Relaxed structures: Cmcm Pd3Te2(110) on P-3m1 BaMg2Sb2(0001)

3 cells of Pd3Te2(110) on 8 of BaMg2Sb2(0001), with [001] along [1-100]; the film is strained by +3.8% and −4.0% in the plane and +0.2% along its normal. The learned potential PET-MAD placed the film on the substrate, for up to three pairs of terminations. DFT then relaxed up to 6 Å on each side of the interface, with the rest of the substrate held and the rest of the film rigid, and the same atoms of each slab alone.

The interface (24 Ba, 48 Mg, 72 Pd, 48 Sb and 48 Te atoms), relaxed in r2SCAN+rVV10:
240
Lattice="0 8.2721 0 -19.1035 0 0 0 0 50.4" pbc="T T F"
Mg -16.72 1.381 6.639
Mg -11.944 1.381 6.639
Mg -7.168 1.381 6.639
Mg -2.392 1.381 6.639
Mg -14.332 5.517 6.639
Mg -9.556 5.517 6.639
Mg -4.78 5.517 6.639
Mg -0.004 5.517 6.639
Sb -14.33 2.758 7.173
Sb -9.554 2.758 7.173
Sb -4.778 2.758 7.173
Sb -0.002 2.758 7.173
Sb -16.718 6.894 7.173
Sb -11.942 6.894 7.173
Sb -7.166 6.894 7.173
Sb -2.39 6.894 7.173
Ba -14.326 0.003 9.477
Ba -9.55 0.003 9.477
Ba -4.775 0.003 9.477
Ba 0.001 0.003 9.477
Ba -16.714 4.139 9.477
Ba -11.938 4.139 9.477
Ba -7.162 4.139 9.477
Ba -2.387 4.139 9.477
Sb -16.716 1.379 11.66
Sb -11.94 1.379 11.66
Sb -7.164 1.379 11.66
Sb -2.388 1.379 11.66
Sb -14.328 5.515 11.66
Sb -9.552 5.515 11.66
Sb -4.776 5.515 11.66
Sb 0 5.515 11.66
Mg -14.328 2.757 12.537
Mg -9.552 2.757 12.537
Mg -4.776 2.757 12.537
Mg 0 2.757 12.537
Mg -16.716 6.893 12.537
Mg -11.94 6.893 12.537
Mg -7.164 6.893 12.537
Mg -2.388 6.893 12.537
Mg -16.716 1.379 14.555
Mg -11.94 1.379 14.555
Mg -7.164 1.379 14.555
Mg -2.388 1.379 14.555
Mg -14.328 5.515 14.555
Mg -9.552 5.515 14.555
Mg -4.776 5.515 14.555
Mg 0 5.515 14.555
Sb -14.328 2.757 15.433
Sb -9.552 2.757 15.433
Sb -4.776 2.757 15.433
Sb 0 2.757 15.433
Sb -16.716 6.893 15.433
Sb -11.94 6.893 15.433
Sb -7.164 6.893 15.433
Sb -2.388 6.893 15.433
Ba -14.328 0 17.621
Ba -9.552 0 17.621
Ba -4.776 0 17.621
Ba 0 0 17.621
Ba -16.716 4.136 17.621
Ba -11.94 4.136 17.621
Ba -7.164 4.136 17.621
Ba -2.388 4.136 17.621
Sb -16.716 1.379 19.809
Sb -11.94 1.379 19.809
Sb -7.164 1.379 19.809
Sb -2.388 1.379 19.809
Sb -14.328 5.515 19.809
Sb -9.552 5.515 19.809
Sb -4.776 5.515 19.809
Sb 0 5.515 19.809
Mg -14.328 2.757 20.686
Mg -9.552 2.757 20.686
Mg -4.776 2.757 20.686
Mg 0 2.757 20.686
Mg -16.716 6.893 20.686
Mg -11.94 6.893 20.686
Mg -7.164 6.893 20.686
Mg -2.388 6.893 20.686
Mg -16.716 1.379 22.704
Mg -11.94 1.379 22.704
Mg -7.164 1.379 22.704
Mg -2.388 1.379 22.704
Mg -14.328 5.515 22.704
Mg -9.552 5.515 22.704
Mg -4.776 5.515 22.704
Mg 0 5.515 22.704
Sb -14.328 2.757 23.582
Sb -9.552 2.757 23.582
Sb -4.776 2.757 23.582
Sb 0 2.757 23.582
Sb -16.716 6.893 23.582
Sb -11.94 6.893 23.582
Sb -7.164 6.893 23.582
Sb -2.388 6.893 23.582
Ba -9.588 8.162 25.62
Ba -11.923 4.106 25.726
Ba -7.249 4.211 25.744
Ba -2.33 4.205 25.699
Ba -4.787 8.185 25.695
Ba -14.285 8.265 25.751
Ba -16.726 4.191 25.865
Ba -19.017 0.021 26.036
Sb -7.379 1.334 27.639
Sb -11.671 1.355 27.842
Sb -2.548 1.429 27.79
Sb -14.091 5.526 27.837
Sb -16.444 1.447 28.025
Sb -9.753 5.583 28.03
Sb -4.844 5.55 28.107
Mg -4.948 2.712 28.165
Sb -0.036 5.5 28.254
Mg -7.364 6.765 29.02
Pd -9.718 8.154 29.1
Mg -9.452 2.831 29.21
Mg -2.479 7.124 29.201
Mg -15.791 7.204 29.326
Mg -2.242 3.887 29.379
Pd -11.918 4.691 29.392
Mg -12.19 7.185 29.374
Mg -15.43 3.67 29.468
Te -0.025 1.311 29.931
Te -6.262 1.23 30.3
Pd -3.584 1.504 30.363
Te -12.813 1.556 30.447
Pd -18.173 3.887 30.364
Pd -5.109 4.02 30.423
Pd -18.242 7.052 30.414
Pd -5.051 7.061 30.431
Pd -16.59 1.281 30.725
Pd -9.411 5.151 30.671
Pd -10.358 1.353 31.337
Pd -15.95 5.45 31.46
Pd -3.032 5.464 31.454
Pd -8.111 7.911 31.533
Pd -14.335 7.889 31.557
Pd -1.667 8.024 31.645
Pd -7.977 2.831 31.662
Pd -1.52 2.907 31.715
Te -13.301 5.36 31.702
Te -6.996 5.391 31.799
Pd -14.532 2.975 31.89
Te -0.557 5.464 31.972
Te -4.021 3.241 32.809
Te -10.32 3.556 32.832
Te -16.779 7.645 32.783
Te -16.929 3.282 32.854
Te -10.383 7.429 32.944
Te -4.053 7.549 32.937
Te -13.721 1.24 33.822
Te -7.389 1.255 33.801
Te -1.013 1.279 33.823
Pd -12.873 6.87 33.968
Pd -6.522 6.912 34.016
Pd -12.833 3.904 34.054
Pd -6.501 3.857 34.066
Pd -0.146 3.902 34.134
Pd -0.114 6.993 34.121
Pd -11.213 1.344 34.479
Pd -4.909 1.305 34.61
Pd -17.659 1.276 34.651
Pd -16.887 5.441 34.689
Pd -4.159 5.383 34.679
Pd -10.543 5.426 34.851
Pd -15.376 2.828 35.305
Pd -9.008 2.828 35.305
Pd -2.64 2.828 35.305
Pd -15.375 8.022 35.304
Pd -9.008 8.022 35.304
Pd -2.64 8.022 35.304
Te -14.42 5.423 35.597
Te -8.052 5.423 35.597
Te -1.685 5.423 35.597
Te -17.823 3.358 36.544
Te -11.455 3.358 36.544
Te -5.087 3.358 36.544
Te -17.825 7.49 36.544
Te -11.457 7.49 36.544
Te -5.09 7.49 36.544
Te -14.859 1.289 37.492
Te -8.491 1.289 37.492
Te -2.123 1.289 37.492
Pd -13.9 3.887 37.785
Pd -7.533 3.887 37.785
Pd -1.165 3.887 37.785
Pd -13.902 6.956 37.787
Pd -7.534 6.956 37.787
Pd -1.166 6.956 37.787
Pd -18.732 1.286 38.29
Pd -12.364 1.286 38.29
Pd -5.996 1.286 38.29
Pd -18.002 5.424 38.516
Pd -11.634 5.424 38.516
Pd -5.266 5.424 38.516
Pd -16.425 2.813 39.076
Pd -10.058 2.813 39.076
Pd -3.69 2.813 39.076
Pd -16.427 8.037 39.071
Pd -10.059 8.037 39.071
Pd -3.691 8.037 39.071
Te -15.505 5.422 39.378
Te -9.137 5.422 39.378
Te -2.769 5.422 39.378
Te -18.912 3.37 40.192
Te -12.544 3.37 40.192
Te -6.176 3.37 40.192
Te -18.91 7.476 40.192
Te -12.543 7.476 40.192
Te -6.175 7.476 40.192
Te -15.829 1.282 41.304
Te -9.462 1.282 41.304
Te -3.094 1.282 41.304
Pd -14.889 3.944 41.641
Pd -8.521 3.944 41.641
Pd -2.153 3.944 41.641
Pd -14.89 6.896 41.642
Pd -8.522 6.896 41.642
Pd -2.154 6.896 41.642
Pd -13.259 1.282 41.977
Pd -6.891 1.282 41.977
Pd -0.523 1.282 41.977
Pd -18.929 5.418 42.383
Pd -12.561 5.418 42.383
Pd -6.193 5.418 42.383
Pd -17.416 3.015 42.503
Pd -11.048 3.015 42.503
Pd -4.68 3.015 42.503
Pd -17.419 7.825 42.508
Pd -11.051 7.825 42.508
Pd -4.683 7.825 42.508
Te -16.423 5.419 43.328
Te -10.056 5.419 43.328
Te -3.688 5.419 43.328
Te -13.355 3.263 43.781
Te -6.987 3.263 43.781
Te -0.62 3.263 43.781
Te -13.358 7.571 43.784
Te -6.99 7.571 43.784
Te -0.622 7.571 43.784

The strained slab of Cmcm Pd3Te2(110) alone (72 Pd and 48 Te atoms), relaxed in r2SCAN+rVV10:
120
Lattice="0 8.2721 0 -19.1035 0 0 0 0 26.88" pbc="T T F"
Te -12.884 1.266 6.522
Te -6.517 1.266 6.522
Te -0.149 1.267 6.522
Pd -18.315 3.649 7.377
Pd -11.947 3.648 7.376
Pd -5.579 3.648 7.376
Pd -18.315 7.157 7.378
Pd -11.947 7.156 7.379
Pd -5.579 7.156 7.378
Pd -16.887 1.267 7.749
Pd -10.52 1.267 7.749
Pd -4.152 1.267 7.749
Pd -16.154 5.404 7.909
Pd -9.787 5.404 7.909
Pd -3.419 5.403 7.909
Pd -14.511 2.758 8.205
Pd -8.144 2.758 8.205
Pd -1.776 2.759 8.205
Pd -14.512 8.047 8.206
Pd -8.143 8.047 8.206
Pd -1.776 8.048 8.206
Te -13.593 5.402 8.317
Te -7.226 5.402 8.317
Te -0.858 5.402 8.317
Te -16.795 3.325 9.475
Te -10.428 3.325 9.475
Te -4.06 3.325 9.475
Te -16.795 7.484 9.477
Te -10.427 7.483 9.477
Te -4.059 7.483 9.477
Te -13.806 1.268 10.344
Te -7.438 1.268 10.344
Te -1.071 1.269 10.344
Pd -12.903 3.892 10.609
Pd -6.535 3.893 10.609
Pd -0.167 3.893 10.609
Pd -12.904 6.915 10.607
Pd -6.536 6.915 10.607
Pd -0.169 6.915 10.607
Pd -17.682 1.27 11.18
Pd -11.314 1.27 11.18
Pd -4.946 1.269 11.18
Pd -16.934 5.404 11.37
Pd -10.567 5.404 11.37
Pd -4.199 5.404 11.37
Pd -15.401 2.809 11.884
Pd -9.033 2.809 11.884
Pd -2.665 2.809 11.884
Pd -15.4 8.004 11.883
Pd -9.032 8.004 11.883
Pd -2.664 8.004 11.883
Te -14.445 5.404 12.176
Te -8.077 5.404 12.176
Te -1.709 5.404 12.176
Te -17.847 3.34 13.124
Te -11.479 3.34 13.124
Te -5.111 3.34 13.124
Te -17.85 7.472 13.123
Te -11.482 7.472 13.123
Te -5.114 7.472 13.123
Te -14.884 1.27 14.071
Te -8.516 1.27 14.071
Te -2.148 1.27 14.071
Pd -13.925 3.869 14.364
Pd -7.557 3.869 14.364
Pd -1.189 3.869 14.364
Pd -13.927 6.937 14.367
Pd -7.559 6.937 14.367
Pd -1.191 6.937 14.367
Pd -18.756 1.267 14.869
Pd -12.389 1.267 14.869
Pd -6.021 1.267 14.869
Pd -18.026 5.405 15.095
Pd -11.659 5.405 15.095
Pd -5.291 5.405 15.095
Pd -16.45 2.795 15.655
Pd -10.082 2.795 15.655
Pd -3.714 2.795 15.655
Pd -16.451 8.019 15.65
Pd -10.083 8.019 15.65
Pd -3.715 8.019 15.65
Te -15.529 5.403 15.957
Te -9.162 5.403 15.957
Te -2.794 5.403 15.957
Te -18.937 3.352 16.772
Te -12.569 3.352 16.772
Te -6.201 3.352 16.772
Te -18.935 7.457 16.771
Te -12.567 7.457 16.771
Te -6.199 7.457 16.771
Te -15.854 1.264 17.883
Te -9.486 1.264 17.883
Te -3.118 1.264 17.883
Pd -14.913 3.925 18.22
Pd -8.545 3.925 18.22
Pd -2.178 3.925 18.22
Pd -14.914 6.877 18.221
Pd -8.546 6.877 18.221
Pd -2.179 6.877 18.221
Pd -13.284 1.263 18.556
Pd -6.916 1.263 18.556
Pd -0.548 1.263 18.556
Pd -18.954 5.399 18.962
Pd -12.586 5.399 18.962
Pd -6.218 5.399 18.962
Pd -17.44 2.996 19.082
Pd -11.072 2.996 19.082
Pd -4.704 2.996 19.082
Pd -17.443 7.806 19.087
Pd -11.075 7.806 19.087
Pd -4.708 7.806 19.087
Te -16.448 5.4 19.907
Te -10.08 5.4 19.907
Te -3.712 5.4 19.907
Te -13.38 3.244 20.36
Te -7.012 3.244 20.36
Te -0.644 3.244 20.36
Te -13.383 7.552 20.363
Te -7.015 7.552 20.363
Te -0.647 7.552 20.363

The interface (24 Ba, 48 Mg, 72 Pd, 48 Sb and 48 Te atoms), relaxed in r2SCAN+rVV10:
240
Lattice="0 8.2721 0 -19.1035 0 0 0 0 51.2" pbc="T T F"
Mg -16.72 1.381 6.764
Mg -11.944 1.381 6.764
Mg -7.168 1.381 6.764
Mg -2.392 1.381 6.764
Mg -14.332 5.517 6.764
Mg -9.556 5.517 6.764
Mg -4.78 5.517 6.764
Mg -0.004 5.517 6.764
Sb -14.33 2.758 7.297
Sb -9.554 2.758 7.297
Sb -4.778 2.758 7.297
Sb -0.002 2.758 7.297
Sb -16.718 6.894 7.297
Sb -11.942 6.894 7.297
Sb -7.166 6.894 7.297
Sb -2.39 6.894 7.297
Ba -14.326 0.003 9.602
Ba -9.55 0.003 9.602
Ba -4.775 0.003 9.602
Ba 0.001 0.003 9.602
Ba -16.714 4.139 9.602
Ba -11.938 4.139 9.602
Ba -7.162 4.139 9.602
Ba -2.387 4.139 9.602
Sb -16.716 1.379 11.784
Sb -11.94 1.379 11.784
Sb -7.164 1.379 11.784
Sb -2.388 1.379 11.784
Sb -14.328 5.515 11.784
Sb -9.552 5.515 11.784
Sb -4.776 5.515 11.784
Sb 0 5.515 11.784
Mg -14.328 2.757 12.662
Mg -9.552 2.757 12.662
Mg -4.776 2.757 12.662
Mg 0 2.757 12.662
Mg -16.716 6.893 12.662
Mg -11.94 6.893 12.662
Mg -7.164 6.893 12.662
Mg -2.388 6.893 12.662
Mg -16.716 1.379 14.68
Mg -11.94 1.379 14.68
Mg -7.164 1.379 14.68
Mg -2.388 1.379 14.68
Mg -14.328 5.515 14.68
Mg -9.552 5.515 14.68
Mg -4.776 5.515 14.68
Mg 0 5.515 14.68
Sb -14.328 2.757 15.557
Sb -9.552 2.757 15.557
Sb -4.776 2.757 15.557
Sb 0 2.757 15.557
Sb -16.716 6.893 15.557
Sb -11.94 6.893 15.557
Sb -7.164 6.893 15.557
Sb -2.388 6.893 15.557
Ba -14.328 0 17.745
Ba -9.552 0 17.745
Ba -4.776 0 17.745
Ba 0 0 17.745
Ba -16.716 4.136 17.745
Ba -11.94 4.136 17.745
Ba -7.164 4.136 17.745
Ba -2.388 4.136 17.745
Sb -16.716 1.379 19.933
Sb -11.94 1.379 19.933
Sb -7.164 1.379 19.933
Sb -2.388 1.379 19.933
Sb -14.328 5.515 19.933
Sb -9.552 5.515 19.933
Sb -4.776 5.515 19.933
Sb 0 5.515 19.933
Mg -14.328 2.757 20.811
Mg -9.552 2.757 20.811
Mg -4.776 2.757 20.811
Mg 0 2.757 20.811
Mg -16.716 6.893 20.811
Mg -11.94 6.893 20.811
Mg -7.164 6.893 20.811
Mg -2.388 6.893 20.811
Mg -16.716 1.379 22.829
Mg -11.94 1.379 22.829
Mg -7.164 1.379 22.829
Mg -2.388 1.379 22.829
Mg -14.328 5.515 22.829
Mg -9.552 5.515 22.829
Mg -4.776 5.515 22.829
Mg 0 5.515 22.829
Sb -14.328 2.757 23.706
Sb -9.552 2.757 23.706
Sb -4.776 2.757 23.706
Sb 0 2.757 23.706
Sb -16.716 6.893 23.706
Sb -11.94 6.893 23.706
Sb -7.164 6.893 23.706
Sb -2.388 6.893 23.706
Ba -11.915 4.077 25.728
Ba -14.39 0.1 25.806
Ba -9.506 0.069 25.813
Ba -0.004 0.018 25.884
Ba -16.737 4.08 25.91
Ba -7.105 4.067 25.955
Ba -2.321 4.127 25.96
Ba -4.893 8.187 26.059
Sb -14.24 5.566 27.643
Sb -9.578 5.548 27.691
Sb -12.068 1.411 27.936
Sb -2.414 1.311 27.989
Sb -18.884 5.592 28.116
Sb -16.768 1.41 28.221
Sb -7.307 1.416 28.351
Sb -4.709 5.221 28.361
Mg -11.926 6.926 28.401
Mg -16.365 6.934 28.787
Mg -9.8 2.759 28.908
Mg -2.263 6.871 28.864
Mg -4.786 2.321 29.41
Mg -8.859 7.726 29.607
Mg -0.18 1.372 29.808
Mg -14.196 1.261 29.866
Te -14.632 4.316 30.193
Te -8.198 4.769 30.306
Pd -16.998 3.081 30.355
Te -1.988 4.354 30.368
Pd -2.903 0.557 30.513
Pd -11.223 0.945 30.473
Te -4.974 7.095 30.73
Pd -16.663 0.425 30.841
Te -18.12 6.449 31.031
Pd -4.558 4.403 31.132
Te -11.575 6.534 31.09
Pd -8.421 1.615 31.159
Pd -10.376 3.656 31.404
Pd -15.55 6.34 31.765
Pd -2.692 6.502 31.953
Pd -9.137 6.62 31.992
Pd -0.465 0.023 32.234
Pd -1.907 2.456 32.203
Pd -14.874 2.311 32.274
Te -6.015 2.428 32.32
Pd -13.36 8.095 32.273
Pd -6.81 8.019 32.43
Pd -13.204 4.903 32.452
Te -12.243 2.275 32.612
Te -18.368 2.468 32.553
Pd -6.872 4.938 32.621
Pd -0.517 4.904 32.595
Te -15.719 0.117 33.545
Te -2.887 0.381 33.611
Te -9.192 0.468 33.612
Te -15.626 4.482 33.807
Te -3.002 4.484 33.773
Te -9.27 4.446 33.852
Pd -5.347 1.031 34.635
Te -12.638 6.532 34.584
Te -18.992 6.574 34.599
Te -6.211 6.623 34.614
Pd -18.095 0.909 34.784
Pd -11.68 0.867 34.838
Pd -5.401 3.932 34.844
Pd -18.079 3.931 34.878
Pd -11.75 3.921 34.859
Pd -10.135 6.602 35.304
Pd -15.753 2.328 35.546
Pd -16.545 6.531 35.514
Pd -3.761 6.561 35.459
Pd -9.414 2.396 35.65
Pd -3.061 2.41 35.651
Pd -14.241 5.001 36.1
Pd -7.873 5.001 36.1
Pd -1.505 5.001 36.1
Pd -14.241 8.079 36.1
Pd -7.873 8.079 36.1
Pd -1.506 8.079 36.1
Te -13.285 2.402 36.393
Te -6.918 2.402 36.393
Te -0.55 2.402 36.393
Te -16.688 0.337 37.34
Te -10.32 0.337 37.34
Te -3.952 0.337 37.34
Te -16.69 4.469 37.34
Te -10.322 4.469 37.34
Te -3.955 4.469 37.34
Te -13.724 6.54 38.288
Te -7.356 6.54 38.288
Te -0.989 6.54 38.288
Pd -12.766 0.866 38.58
Pd -6.398 0.866 38.58
Pd -0.03 0.866 38.58
Pd -12.767 3.935 38.583
Pd -6.399 3.935 38.583
Pd -0.031 3.935 38.583
Pd -17.597 6.537 39.086
Pd -11.229 6.537 39.086
Pd -4.861 6.537 39.086
Pd -16.836 2.425 39.263
Pd -10.468 2.425 39.263
Pd -4.1 2.425 39.263
Pd -15.296 5.042 39.873
Pd -8.928 5.042 39.873
Pd -2.56 5.042 39.873
Pd -15.252 8.053 39.887
Pd -8.885 8.053 39.887
Pd -2.517 8.053 39.887
Te -14.36 2.395 40.135
Te -7.992 2.395 40.135
Te -1.624 2.395 40.135
Te -17.737 0.375 40.904
Te -11.369 0.375 40.904
Te -5.001 0.375 40.904
Te -17.777 4.441 41.098
Te -11.409 4.441 41.098
Te -5.042 4.441 41.098
Te -14.59 6.531 42.127
Te -8.223 6.531 42.127
Te -1.855 6.531 42.127
Pd -13.725 3.908 42.337
Pd -7.357 3.908 42.337
Pd -0.989 3.908 42.337
Pd -13.702 1 42.371
Pd -7.334 1 42.371
Pd -0.967 1 42.371
Pd -18.397 6.569 42.685
Pd -12.029 6.569 42.685
Pd -5.661 6.569 42.685
Pd -17.737 2.432 42.97
Pd -11.369 2.432 42.97
Pd -5.001 2.432 42.97
Pd -16.199 0.03 43.2
Pd -9.831 0.03 43.2
Pd -3.463 0.03 43.2
Pd -16.24 4.847 43.169
Pd -9.872 4.847 43.169
Pd -3.504 4.847 43.169
Te -15.297 2.489 44.035
Te -8.93 2.489 44.035
Te -2.562 2.489 44.035
Te -18.498 0.298 44.468
Te -12.13 0.298 44.468
Te -5.762 0.298 44.468

The strained slab of Cmcm Pd3Te2(110) alone (72 Pd and 48 Te atoms), relaxed in r2SCAN+rVV10:
120
Lattice="0 8.2721 0 -19.1035 0 0 0 0 28" pbc="T T F"
Te -14.899 4.418 6.904
Te -8.531 4.419 6.904
Te -2.164 4.418 6.904
Te -18.125 6.602 7.317
Te -11.757 6.603 7.317
Te -5.388 6.603 7.317
Pd -17.173 0.653 8.204
Pd -10.805 0.654 8.204
Pd -4.437 0.653 8.204
Pd -17.181 4.159 8.162
Pd -10.813 4.16 8.162
Pd -4.445 4.159 8.163
Pd -15.692 6.537 8.401
Pd -9.324 6.538 8.401
Pd -2.956 6.537 8.401
Pd -14.993 2.387 8.63
Pd -8.625 2.389 8.631
Pd -2.257 2.388 8.631
Pd -13.347 5.113 8.991
Pd -6.979 5.112 8.991
Pd -0.611 5.111 8.991
Pd -13.356 8.048 9.019
Pd -6.988 8.047 9.019
Pd -0.62 8.047 9.019
Te -18.809 2.379 9.183
Te -12.441 2.38 9.182
Te -6.074 2.379 9.182
Te -15.635 0.322 10.293
Te -9.267 0.322 10.293
Te -2.899 0.322 10.293
Te -15.669 4.504 10.476
Te -9.302 4.504 10.476
Te -2.934 4.504 10.476
Te -19.012 6.538 11.212
Te -12.644 6.538 11.213
Te -6.276 6.538 11.213
Pd -18.185 3.898 11.393
Pd -11.817 3.899 11.393
Pd -5.45 3.898 11.392
Pd -18.118 0.908 11.453
Pd -11.751 0.909 11.452
Pd -5.383 0.908 11.452
Pd -16.543 6.579 12.069
Pd -10.175 6.579 12.069
Pd -3.807 6.579 12.07
Pd -15.804 2.407 12.298
Pd -9.436 2.408 12.298
Pd -3.068 2.408 12.298
Pd -14.253 5.015 12.761
Pd -7.885 5.015 12.761
Pd -1.518 5.015 12.761
Pd -14.254 8.093 12.762
Pd -7.886 8.093 12.762
Pd -1.518 8.093 12.762
Te -13.298 2.416 13.055
Te -6.93 2.416 13.055
Te -0.562 2.416 13.055
Te -16.7 0.351 14.002
Te -10.332 0.351 14.002
Te -3.965 0.351 14.002
Te -16.703 4.483 14.001
Te -10.335 4.483 14.001
Te -3.967 4.483 14.001
Te -13.737 6.554 14.949
Te -7.369 6.554 14.949
Te -1.001 6.554 14.949
Pd -12.778 0.88 15.242
Pd -6.41 0.88 15.242
Pd -0.043 0.88 15.242
Pd -12.78 3.949 15.245
Pd -6.412 3.949 15.245
Pd -0.044 3.949 15.245
Pd -17.61 6.55 15.747
Pd -11.242 6.55 15.747
Pd -4.874 6.55 15.747
Pd -16.849 2.438 15.924
Pd -10.481 2.438 15.924
Pd -4.113 2.438 15.924
Pd -15.309 5.055 16.534
Pd -8.941 5.055 16.534
Pd -2.573 5.055 16.534
Pd -15.265 8.066 16.548
Pd -8.897 8.066 16.548
Pd -2.529 8.066 16.548
Te -14.372 2.409 16.797
Te -8.005 2.409 16.797
Te -1.637 2.409 16.797
Te -17.749 0.388 17.565
Te -11.382 0.388 17.565
Te -5.014 0.388 17.565
Te -17.79 4.455 17.759
Te -11.422 4.455 17.759
Te -5.054 4.455 17.759
Te -14.603 6.544 18.788
Te -8.235 6.544 18.788
Te -1.867 6.544 18.788
Pd -13.715 1.014 19.032
Pd -7.347 1.014 19.032
Pd -0.979 1.014 19.032
Pd -13.737 3.921 18.998
Pd -7.37 3.921 18.998
Pd -1.002 3.921 18.998
Pd -18.409 6.583 19.347
Pd -12.041 6.583 19.347
Pd -5.674 6.583 19.347
Pd -17.749 2.446 19.632
Pd -11.382 2.446 19.632
Pd -5.014 2.446 19.632
Pd -16.253 4.861 19.831
Pd -9.885 4.861 19.831
Pd -3.517 4.861 19.831
Pd -16.211 0.044 19.862
Pd -9.844 0.044 19.862
Pd -3.476 0.044 19.862
Te -15.31 2.503 20.696
Te -8.942 2.503 20.696
Te -2.575 2.503 20.696
Te -18.511 0.312 21.129
Te -12.143 0.312 21.129
Te -5.775 0.312 21.129
